Relaxed structures: amorphous Si20Ge14Se50S16

A learned potential made each cell by melting and quenching, and DFT then relaxed it at 0 K.

A cell of the glass, with its volume free (14 Ge, 16 S, 50 Se and 20 Si atoms), relaxed in r2SCAN+rVV10:
100
Lattice="14.783 0 0 0 14.783 0 0 0 14.783" pbc="T T T"
Si 8.892 11.662 0.067
Se 9.148 13.951 0.058
Ge 5.46 7.172 0.203
S 8.64 3.745 0.451
S 3.259 12.639 0.576
Se 10.82 10.714 0.861
Se 12.935 13.912 0.979
Se 2.324 1.284 1.146
Se 6.914 11.271 1.167
Se 7.541 7.122 1.318
S 3.627 6.745 1.396
Se 5.497 3.32 1.531
Ge 10.729 14.17 1.833
Si 3.387 14.253 1.989
Ge 4.048 4.885 2.562
S 5.363 14.491 2.797
Se 10.518 1.475 2.96
Se 1.901 4.269 3.351
Se 10.805 6.6 3.654
Se 10.499 12.698 3.68
S 2.411 13.648 3.797
Se 8.04 9.297 4.247
Se 14.197 7.978 4.39
Se 14.04 11.61 4.449
Si 4.471 13.42 4.396
Se 13.536 4.293 4.472
Se 4.953 11.173 4.52
Se 5.038 5.21 4.686
Ge 10.881 14.769 4.786
Si 12.687 6.275 4.98
Ge 9.877 8.087 5.178
Si 3.088 4.139 5.296
S 13.018 0.409 5.381
Si 13.376 9.704 5.572
Se 3.505 2.015 6.062
Se 11.206 9.854 6.13
Ge 1.596 11.332 6.107
Ge 13.691 13.25 6.234
Se 9.176 14.426 6.396
S 5.204 8.265 6.476
Ge 7.315 8.996 6.476
Se 5.13 14.118 6.475
Ge 12.137 3.74 6.556
Ge 5.389 11.805 6.762
S 2.014 4.846 6.994
Se 12.072 6.212 7.138
S 0.922 13.353 7.121
Se 8.82 7.333 7.192
Se 14.74 9.683 7.502
S 7.101 2.098 7.646
Se 7.392 11.016 7.748
Se 12.027 12.602 7.781
Ge 3.065 3.174 8.089
Si 8.905 1.064 8.16
Se 3.616 11.153 8.227
Se 13.861 3.047 8.307
Si 4.391 8.953 8.299
S 2.748 7.679 8.527
Se 10.451 2.533 8.915
Ge 13.505 11.171 8.953
Se 4.865 4.287 9.186
Si 6.233 2.513 9.552
Se 14.756 6.505 9.566
Se 1.786 1.954 9.692
Si 13.802 4.462 10.024
Se 8.669 14.609 10.095
Se 5.214 0.584 10.243
Se 5.368 8.689 10.356
Se 12.398 9.795 10.512
Se 14.747 12.49 10.456
Si 3.213 7.95 10.608
Si 9.234 1.946 10.783
Se 11.782 5.163 10.91
S 7.553 3.24 11.083
Si 3.363 1.407 11.285
Se 1.539 9.272 11.456
Si 0.824 7.085 11.609
S 2.813 6.216 11.764
Si 13.221 11.483 11.841
S 14.612 3.637 11.853
Se 2.371 14.412 12.344
Se 5.113 12.07 12.35
Se 11.486 12.826 12.481
Se 10.539 1.868 12.619
Se 3.586 3.181 12.729
Si 13.181 4.954 12.725
Se 9.409 6.024 12.822
Se 8.364 10.662 12.849
Se 14.239 6.879 13.407
S 5.968 5.625 13.454
Si 4.09 13.615 13.643
Ge 10.234 3.981 13.677
Se 4.695 9.106 13.847
Si 6.288 10.727 13.829
Se 14.098 10.926 13.879
Se 5.711 0.34 14.164
Si 7.859 5.578 14.434
S 12.279 4.303 14.547
Si 12.271 12.14 14.507
Ge 4.218 2.089 14.732

A cell of the glass, with its volume free (14 Ge, 16 S, 50 Se and 20 Si atoms), relaxed in r2SCAN+rVV10:
100
Lattice="14.4172 0 0 0 14.4172 0 0 0 14.4172" pbc="T T T"
Se 11.013 9.604 0.153
Se 5.988 7.107 0.283
S 14.282 10.644 0.264
Se 2.929 8.746 0.426
S 14.179 0.469 0.539
Si 12.393 11.5 0.738
Se 3.178 1.238 0.794
Se 2.75 5.034 0.764
Se 6.013 10.831 1.109
Si 4.961 8.79 1.468
S 5.76 3.282 1.558
Si 13.541 6.813 2.22
Se 11.273 6.497 2.278
Si 10.859 8.698 2.384
Se 8.975 1.671 2.749
Se 14.389 4.747 2.783
S 12.421 11.88 2.815
Se 2.589 11.432 3.04
Si 6.491 12.015 3.029
S 5.803 14.06 2.992
Ge 7.319 3.316 3.128
Se 8.094 5.551 3.218
S 8.596 12.48 3.185
Se 8.839 9.116 3.311
Se 14.384 8.548 3.458
Se 4.669 8.031 3.592
Si 12.476 9.847 3.58
S 1.177 14.38 3.57
Si 7.795 14.375 3.72
Se 12.467 1.469 4.01
Ge 11.806 3.839 3.996
Ge 4.001 10.138 4.446
Si 1.944 12.811 4.761
Se 5.886 2.785 4.921
S 5.991 11.083 4.852
Si 0.004 1.036 5.013
Ge 0.355 4.7 5.211
Si 8.482 5.587 5.489
Si 9.703 9.138 5.506
Se 1.469 2.695 5.643
Se 11.791 10.105 5.71
S 12.732 4.831 5.934
Se 1.775 6.448 5.944
Se 8.141 0.042 6.003
Se 9.496 3.608 6.065
Se 10.183 6.98 6.089
Se 0.211 12.045 6.062
Se 3.611 13.546 6.118
Si 7.628 2.232 6.261
Se 2.754 9.762 6.404
Se 6.533 6.206 6.502
S 8.402 10.256 6.686
Se 14.207 14.211 6.931
Ge 3.499 11.713 7.653
S 3.975 3.754 7.758
Ge 2.661 5.56 7.981
Ge 6.038 4.51 8.095
S 7.092 2.544 8.269
S 5.381 10.739 8.318
Se 12.327 2.982 8.621
Se 12.803 7.045 8.592
S 3.896 7.347 8.562
Se 5.313 14.21 8.868
Ge 9.004 9.977 8.95
Se 11.382 10.347 9.1
Se 1.864 12.009 9.36
Se 1.252 4.442 9.512
Ge 13.336 4.962 9.553
Ge 8.309 7.59 9.609
Ge 6.08 12.174 9.887
Se 8.423 12.123 9.967
Se 6.499 5.093 10.309
Ge 11.778 8.359 10.321
Se 3.861 0.849 10.392
Ge 5.005 6.945 10.498
Si 11.924 2.595 10.823
Se 9.69 2.123 10.981
Se 6.502 8.647 11.007
Ge 3.074 13.153 11.081
Se 13.124 0.701 11.391
Se 9.995 7.521 11.523
Se 13.628 9.207 11.627
Se 12.636 4.535 11.801
Se 3.155 6.509 11.911
Se 4.92 11.941 11.931
Se 1.572 2.566 12.427
Se 5.092 3.454 12.67
S 1.572 13.21 12.768
Si 9.39 2.387 13.203
Si 12.547 0.488 13.587
Si 1.525 0.697 13.727
S 7.717 1.155 13.714
Se 8.554 4.427 13.843
Si 13.268 8.98 13.81
Se 11.289 12.964 13.83
Si 3.222 3.144 13.935
Si 6.772 3.031 14.142
Si 3.803 6.764 14.072
Se 11.341 2.265 14.408
Se 14.068 6.954 14.388

A cell of the glass, with its volume free (14 Ge, 16 S, 50 Se and 20 Si atoms), relaxed in r2SCAN+rVV10:
100
Lattice="14.4344 0 0 0 14.4344 0 0 0 14.4344" pbc="T T T"
Se 11.335 0.939 0.126
Si 3.021 8.034 0.194
Se 4.286 3.608 0.336
Se 7.615 11.859 0.464
Se 3.805 12.637 0.898
Se 0.682 2.483 1.099
S 1.985 6.376 1.071
Si 2.817 10.627 1.25
Se 11.214 4.007 1.404
S 4.239 9.086 1.592
Si 9.925 5.829 1.814
Si 2.821 2.797 1.858
Se 8.512 1.135 2.164
Ge 8.036 13.243 2.437
S 3.738 1.011 2.579
S 8.05 5.297 2.699
Se 1.326 11.202 2.91
Se 8.001 9.025 3.137
Se 11.374 6.922 3.223
Se 9.782 12.025 3.561
Se 2.808 4.018 3.795
Si 7.486 6.993 3.934
S 6.286 13.513 3.855
Se 12.029 0.587 4.022
S 5.354 6.719 3.978
Ge 7.392 0.985 4.242
Si 4.085 2.194 4.312
Se 6.189 2.999 4.524
Se 13.781 3.769 4.591
Se 2.251 7.942 4.741
Si 2.3 10.229 4.726
Se 4.584 10.531 4.841
Ge 11.827 5.37 4.95
Se 11.126 9.728 5.121
Si 4.474 8.254 5.217
Si 9.039 9.143 5.233
Ge 10.358 13.718 5.162
Si 12.118 2.267 5.523
S 10.481 3.668 5.564
Se 8.563 6.983 5.949
S 8.767 0.648 5.994
Se 3.444 0.825 6.018
S 0.459 13.011 5.961
Se 12.719 7.002 6.398
S 7.938 10.611 6.385
Se 0.711 4.087 6.493
Si 1.047 11.036 6.601
Se 11.151 12.645 7.139
Se 13.646 9.837 7.251
Se 5.098 7.895 7.385
Ge 13.26 13.689 7.392
Se 12.82 1.634 7.559
Si 14.198 5.832 7.702
Se 5.662 3.691 7.848
Ge 6.523 9.745 7.863
Ge 4.014 1.97 8.004
Se 1.679 6.968 8.142
S 2.28 10.542 8.328
Si 0.802 9.033 8.667
Se 5.584 11.769 8.703
Se 2.068 2.666 9.191
Se 14.323 13.263 9.435
S 4.636 0.49 9.591
Se 13.335 5.008 9.645
Se 7.543 8.991 9.887
Si 6.333 3.489 10.017
S 11.561 10.867 10.046
Se 7.945 1.88 10.277
Se 7.521 5.316 10.736
Ge 6.702 11.085 10.68
Se 11.067 0.235 10.84
Si 3.508 1.849 10.798
Ge 12.441 12.714 10.755
Se 10.8 7.527 10.928
Se 0.196 8.849 10.859
Ge 13.135 6.981 11.018
Se 8.551 12.486 11.172
S 4.806 3.408 11.495
Ge 10 10.13 11.648
Si 8.61 3.549 11.694
S 13.645 2.175 11.975
Se 10.842 3.801 11.974
Se 1.577 4.602 12.318
Se 2.571 0.744 12.549
Se 5.207 10.62 12.492
Si 12.447 0.534 12.632
Se 13.385 12.916 12.946
Se 4.226 6.961 13.015
Se 5.855 14.42 13.036
Ge 1.056 2.459 13.179
Ge 8.282 13.92 13.224
Ge 11.246 7.832 13.319
Se 13.257 6.56 13.375
S 11.409 10 13.616
Se 8.044 3.018 13.861
Si 5.537 12.391 13.882
Si 10.324 2.952 14.038
Si 2.994 5.302 13.962
Se 1.636 9.718 13.958
Se 9.287 7.001 14.424

A cell of the glass, with its volume free (14 Ge, 16 S, 50 Se and 20 Si atoms), relaxed in r2SCAN+rVV10:
100
Lattice="14.4153 0 0 0 14.4153 0 0 0 14.4153" pbc="T T T"
Se 5.928 5.816 0.315
Ge 11.02 8.788 0.629
S 11.126 1.318 0.877
Ge 12.649 2.961 1.035
Si 4.709 4.042 1.008
S 9.122 9.979 0.953
Se 0.077 6.787 1.137
Si 10.615 11.48 1.216
Se 0.457 2.209 1.363
Se 3.638 8.121 1.376
S 10.897 6.783 1.531
Se 8.912 4.166 1.649
Se 5.754 10.898 1.761
Se 12.411 10.219 1.884
S 13.507 13.294 1.887
S 5.716 2.45 2.089
Si 11.722 14.373 2.396
Se 3.02 4.482 2.478
Si 12.737 6.335 2.518
Ge 2.09 6.709 2.467
Se 1.991 11.076 2.525
Se 9.914 13.031 2.732
Si 3.926 9.905 2.754
Si 14.337 0.581 2.879
Si 7.264 3.552 3.086
Se 12.222 4.19 3.058
Se 1.897 0.192 3.878
Si 6.427 10.771 3.924
Se 12.535 1.02 4.25
Se 6.44 5.342 4.225
Se 8.479 9.857 4.35
Si 1.614 12.366 4.39
Se 8.449 2.136 4.475
S 1.976 7.517 4.53
Se 6.458 12.997 4.516
Se 12.746 7.339 4.573
Se 0.646 4.09 4.843
Se 4.745 9.54 4.851
Se 13.954 11.754 5.1
Ge 0.297 6.324 5.446
Se 4.125 2.412 5.597
Si 5.388 4.293 5.99
Se 10.107 5.518 6.027
Se 2.814 12.191 6.31
Ge 8.845 3.549 6.375
Ge 2.44 3.865 6.452
Si 7.507 12.796 6.511
Se 9.773 13.195 6.55
Ge 8.123 9.482 6.667
Se 3.877 5.695 6.944
Si 0.649 12.024 7.073
Se 6.989 7.505 7.254
Se 6.769 0.505 7.354
Se 10.246 8.875 7.513
S 0.424 6.835 7.63
S 10.243 2.362 7.724
Se 6.92 3.955 7.668
Si 9.148 6.85 7.668
S 6.932 11.134 7.682
Ge 9.128 0.494 8.06
Se 14.105 13.775 8.195
Se 1.176 3.102 8.299
Se 0.612 10.367 8.617
Se 4.122 8.894 9.007
Si 0.718 5.216 9.079
S 9.49 5.871 9.511
Ge 6.417 0.29 9.8
S 5.065 12.958 9.842
Ge 14.102 12.134 9.918
Se 13.028 5.108 10.037
Se 8.715 14.324 10.335
Se 5.449 2.368 10.399
Se 11.843 11.561 10.405
S 2.384 0.476 10.478
Se 2.303 5.816 10.511
Se 5.769 5.766 10.57
Ge 2.207 8.374 10.607
Si 5.251 8.054 10.744
Se 13.176 1.28 10.857
Ge 7.909 6.58 10.985
Se 7.413 8.877 11.047
Si 3.79 13.584 11.45
Ge 13.441 3.49 11.714
Si 0.844 1.151 11.834
S 3.026 11.69 12.001
Ge 0.871 12.287 12.108
S 1.127 3.186 12.382
Se 3.883 8.295 12.489
Si 12.168 10.811 12.535
Si 5.528 2.077 12.694
Se 11.327 8.686 12.692
Se 9.098 5.857 12.946
Se 14.336 10.401 13.135
Se 5.184 14.274 13.165
S 7.503 2.536 13.333
S 3.94 3.159 13.611
Se 12.175 4.312 13.56
Se 11.066 12.498 13.632
Se 0.731 14.14 13.576
Si 7.702 4.531 14.153

A cell of the glass, with its volume free (14 Ge, 16 S, 50 Se and 20 Si atoms), relaxed in r2SCAN+rVV10:
100
Lattice="14.4916 0 0 0 14.4916 0 0 0 14.4916" pbc="T T T"
S 10.105 2.265 0.419
Se 4.786 3.534 0.555
Ge 7.046 4.629 0.61
Se 2.673 6.731 0.745
Se 1.716 10.67 0.732
Ge 4.993 7.223 0.771
Se 7.306 0.433 0.881
Si 0.159 1.748 0.919
Se 5.21 9.561 1.038
Se 3.969 14.175 1.231
Si 9.254 1.001 1.917
Se 14.345 3.758 1.904
Se 11.321 6.317 1.959
Ge 1.971 8.653 1.985
Se 11.353 10.248 1.951
Se 0.413 14.343 2.248
Se 10.508 13.687 2.526
Ge 11.914 3.907 2.58
Se 5.499 5.888 2.761
Se 7.749 8.854 2.91
Se 14.461 7.863 2.973
Si 2.559 14.487 2.998
Ge 9.867 9.549 3.622
S 9.033 1.937 3.799
S 8.834 5.319 3.939
Se 3.176 9.022 3.995
Ge 7.225 6.842 4.068
Se 3.429 12.818 4.321
Si 10.513 0.501 4.394
Se 2.796 1.752 4.494
S 12.495 1.239 4.665
Si 1.436 7.719 4.717
S 9.666 11.321 5.011
Se 12.348 4.743 5.063
Se 2.301 5.62 5.145
Se 11.149 8.245 5.205
Ge 10.379 5.853 5.43
Si 3.851 0.108 5.683
S 5.953 0.533 5.912
Se 6.313 6.957 6.243
S 7.486 3.417 6.298
Se 10.067 14.267 6.508
Si 12.002 1.009 6.726
Se 0.442 8.253 6.684
Ge 10.277 10.048 6.72
S 5.073 10.909 6.913
Si 5.981 2.216 7.243
Si 7.55 5.312 7.286
Ge 1.555 6.225 7.27
S 9.608 5.889 7.525
Se 4.102 3.457 7.658
Se 13.793 14.478 7.68
Se 11.559 2.957 7.79
Se 2.977 14.136 7.753
Se 8.503 9.237 8.158
Se 11.92 10.647 8.169
Se 0.27 4.542 8.32
Si 4.241 12.327 8.335
Ge 6.527 10.625 8.624
Se 2.95 6.781 9.149
Se 6.579 1.77 9.413
Se 6.818 5.516 9.423
Se 6.207 12.819 9.452
Si 5.376 3.721 9.559
Se 2.669 11.256 9.624
Se 11.166 1.629 9.733
Si 13.232 0.644 9.789
Ge 0.921 5.977 10.1
Ge 10.394 9.812 10.09
Se 13.684 7.61 10.327
Se 5.829 9.088 10.279
Se 9.391 12.033 10.31
Se 0.436 1.774 10.834
Si 4.074 10.287 11.129
Se 12.995 13.385 11.224
S 4.285 4.186 11.314
S 9.186 0.152 12.167
Se 4.513 0.657 12.313
Se 0.966 5.253 12.325
Se 3.032 8.663 12.344
Si 13.629 6.637 12.383
Si 14.356 0.259 12.46
Se 7.605 3.182 12.605
Ge 9.555 12.445 12.601
Se 4.607 11.77 12.802
Ge 5.218 2.837 12.886
S 11.909 5.468 12.894
S 1.48 13.494 13.084
S 11.484 11.495 13.32
Se 6.393 6.525 13.573
Si 8.538 1.4 13.746
Se 9.755 8.158 13.71
Si 2.852 0.431 13.89
S 13.143 1.042 14.047
Se 13.552 8.237 13.994
Si 3.583 10.137 14.018
S 1.877 2.286 14.227
Se 8.199 11.361 14.223
Si 11.648 6.995 14.367
Si 10.181 10.235 14.469

A cell of the glass, with its volume free (14 Ge, 16 S, 50 Se and 20 Si atoms), relaxed in r2SCAN+rVV10:
100
Lattice="14.8819 0 0 0 14.8819 0 0 0 14.8819" pbc="T T T"
Si 2.254 4.601 0.116
S 9.806 8.462 0.052
Si 12.929 12.591 0.054
Se 4.466 5.174 0.171
Se 14.478 10.963 0.489
Se 3.968 1.2 1.174
Ge 5.597 9.156 1.34
Se 6.933 13.551 1.303
S 12.37 5.503 1.545
Ge 6.228 0.933 1.588
Ge 14.234 7 1.739
Se 7.294 7.537 2.039
Se 11.936 12.712 2.134
Si 3.791 5.987 2.239
Se 3.498 8.22 2.216
Se 1.739 4.897 2.315
Se 13.763 2.409 2.416
Si 13.254 10.897 2.424
Se 12.203 8.831 2.517
Si 12.26 4.052 3.035
S 10.29 3.186 3.263
Se 7.082 1.811 3.623
Ge 6.845 13.083 3.599
Se 0.239 14.403 3.716
S 6.664 10.844 3.755
Se 4.918 5.204 4.073
Ge 6.623 6.863 4.144
Se 0.09 7.124 4.142
S 14.229 10.813 4.32
Si 13.905 1.344 4.421
Si 13.51 8.779 4.429
Se 3.274 2.206 4.589
Se 8.963 13.241 4.667
Se 4.87 13.665 4.75
S 9.656 9.593 4.767
Ge 5.301 1.088 4.981
S 8.629 6.071 4.957
Se 12.574 4.627 5.22
Si 8.231 11.12 5.175
Si 11.024 2.932 5.282
Se 11.942 0.816 5.455
Se 1.35 13.88 5.73
S 6.253 8.25 5.876
Se 0.218 2.571 5.974
Ge 7.728 3.923 6.035
Si 1.976 1.148 6.106
Se 12.533 8.186 6.392
Si 10.629 9.4 6.651
S 9.768 3.171 6.942
Ge 7.844 7.007 6.893
Se 6.128 1.739 7.105
Se 2.35 6.995 7.264
Se 7.335 11.167 7.272
Se 11.265 11.379 7.557
Se 2.35 4.722 7.904
Se 9.328 14.638 7.864
Se 6.988 5.215 8.075
S 2.527 1.129 8.192
Se 9.474 8.131 8.168
Ge 9.175 12.294 8.225
Si 4.612 0.963 8.599
Se 13.5 3.703 8.87
Se 5.386 13.804 9.323
Si 0.59 4.748 9.428
Si 2.047 7.557 9.438
Se 2.019 9.835 9.678
Se 11.882 5.097 9.871
S 0.14 6.743 10.009
Ge 9.564 14.542 10.206
S 4.885 2.134 10.358
Se 5.848 10.04 10.499
Se 8.933 12.286 10.597
Se 11.793 0.249 10.731
S 1.588 3.578 10.936
Se 3.722 6.97 10.862
Si 5.834 0.331 11.047
Si 3.758 9.246 11.018
Se 8.047 1.197 11.294
Se 9.431 8.684 11.556
Si 12.248 5.115 12.136
S 13.393 3.464 12.848
Si 0.588 3.958 12.763
Si 5.822 9.973 12.775
Se 12.941 7.208 12.89
Se 10.129 5.05 13.014
Se 5.077 14.447 12.989
Ge 11.792 14.557 13.046
Ge 10.614 7.362 13.136
Se 3.594 10.133 13.154
Se 11.295 12.227 13.367
Si 8.377 9.132 13.513
S 1.123 5.828 13.646
S 6.481 8.072 13.59
Se 7.495 11.243 13.684
Ge 8.389 0.135 13.769
Ge 4.781 1.953 13.814
Se 13.942 14.449 14.07
Se 10.541 1.183 14.313
Se 1.592 2.541 14.252
Se 7.32 2.201 14.782
